Relaxed crystal structures

AgH2F3 (C2/c), relaxed in r2SCAN:
{"group": "C2/c", "cell": {"a": 8.124, "b": 5.991, "c": 5.574, "beta": 115.6}, "sites": [["Ag", "4e", 0, 0.1251, 0.25], ["H", "8f", 0.1335, 0.423, 0.8011], ["F", "4e", 0, 0.7198, 0.25], ["F", "8f", 0.2202, 0.4473, 0.3233]]}

Ge2ClF3 (P213), relaxed in r2SCAN:
{"group": "P2_13", "cell": {"a": 7.551}, "sites": [["Ge", "4a", 0.9474, 0.9474, 0.9474], ["Ge", "4a", 0.6036, 0.6036, 0.6036], ["Cl", "4a", 0.2743, 0.2743, 0.2743], ["F", "12b", 0.8845, 0.1415, 0.1178]]}

Ge2ClF3 (P212121), relaxed in r2SCAN:
{"group": "P2_12_12_1", "cell": {"a": 8.222, "b": 7.919, "c": 7.341}, "sites": [["Ge", "4a", 0.9235, 0.9235, 0.99], ["Ge", "4a", 0.6394, 0.6221, 0.5726], ["Cl", "4a", 0.2457, 0.2815, 0.301], ["F", "4a", 0.8752, 0.1327, 0.1199], ["F", "4a", 0.1028, 0.8975, 0.1593], ["F", "4a", 0.1479, 0.1363, 0.8759]]}

Ba2HF3 (Pn-3m), relaxed in r2SCAN:
{"group": "Pn-3m", "origin": 1, "cell": {"a": 6.21}, "sites": [["Ba", "4b", 0.25, 0.25, 0.25], ["H", "2a", 0, 0, 0], ["F", "6d", 0, 0.5, 0.5]]}

Y2NF3 (P42/mcm), relaxed in r2SCAN:
{"group": "P4_2/mcm", "cell": {"a": 5.512, "c": 5.525}, "sites": [["Y", "4i", 0.2176, 0.2176, 0], ["N", "2b", 0, 0, 0.25], ["F", "2d", 0.5, 0.5, 0.25], ["F", "4e", 0, 0.5, 0.25]]}

Y2NF3 (P2/c), relaxed in r2SCAN:
{"group": "P2/c", "cell": {"a": 5.519, "b": 5.528, "c": 5.529, "beta": 91.87}, "sites": [["Y", "4g", 0.2172, 0.2169, 0.0056], ["N", "2e", 0, 0.0072, 0.25], ["F", "2f", 0.5, 0.4748, 0.25], ["F", "2e", 0, 0.5049, 0.25], ["F", "2f", 0.5, -0.0199, 0.25]]}
